Relaxed crystal structures

K3OCl (Pm-3m), relaxed in HSE06:
{"group": "Pm-3m", "cell": {"a": 5.168}, "sites": [["O", "1a", 0, 0, 0], ["Cl", "1b", 0.5, 0.5, 0.5], ["K", "3d", 0.5, 0, 0]]}

Tl3OCl (Pm-3m), relaxed in HSE06:
{"group": "Pm-3m", "cell": {"a": 5.279}, "sites": [["O", "1a", 0, 0, 0], ["Cl", "1b", 0.5, 0.5, 0.5], ["Tl", "3d", 0.5, 0, 0]]}

Tl3OCl (P63/mmc), relaxed in HSE06:
{"group": "P6_3/mmc", "cell": {"a": 7.026, "c": 6.387}, "sites": [["O", "2a", 0, 0, 0], ["Cl", "2d", "1/3", "2/3", 0.75], ["Tl", "6h", 0.1633, 0.3266, 0.25]]}

PdTl6O2 (P-31m), relaxed in HSE06:
{"group": "P-31m", "cell": {"a": 6.422, "c": 6.155}, "sites": [["Pd", "1a", 0, 0, 0], ["O", "2d", "1/3", "2/3", 0.5], ["Tl", "6k", 0.3603, 0, 0.2563]]}

Tl6PdO3 (P-31m), relaxed in HSE06:
{"group": "P-31m", "cell": {"a": 6.127, "c": 6.873}, "sites": [["Pd", "1a", 0, 0, 0], ["O", "2d", "1/3", "2/3", 0.5], ["O", "1b", 0, 0, 0.5], ["Tl", "6k", 0.3335, 0, 0.2808]]}

Tl5O2Cl (Pm), relaxed in HSE06:
{"group": "Pm", "cell": {"a": 5.997, "b": 3.72, "c": 9.82, "beta": 89.58}, "sites": [["O", "1a", 0, 0, 0], ["O", "1b", 0.4791, 0.5, 0.0116], ["Tl", "1a", 0.313, 0, 0.1545], ["Tl", "1b", 0.8128, 0.5, 0.1611], ["Tl", "1a", 0.6618, 0, 0.8501], ["Tl", "1b", 0.1623, 0.5, 0.8556], ["Tl", "1a", 0.2382, 0, 0.5116], ["Cl", "1b", 0.5935, 0.5, 0.5113]]}

Tl3OCl (R-3), relaxed in HSE06:
{"group": "R-3", "cell": {"a": 6.342, "c": 25.078}, "sites": [["O", "6c", 0, 0, 0.1933], ["Cl", "6c", 0, 0, 0.3191], ["Tl", "18f", 0.3331, 0.0101, 0.2337]]}

Ag2PdO2 (Immm), relaxed in r2SCAN:
{"group": "Immm", "cell": {"a": 4.554, "b": 3.01, "c": 9.938}, "sites": [["Pd", "2a", 0, 0, 0], ["O", "4j", 0.5, 0, 0.3608], ["Ag", "4i", 0, 0, 0.3576]]}
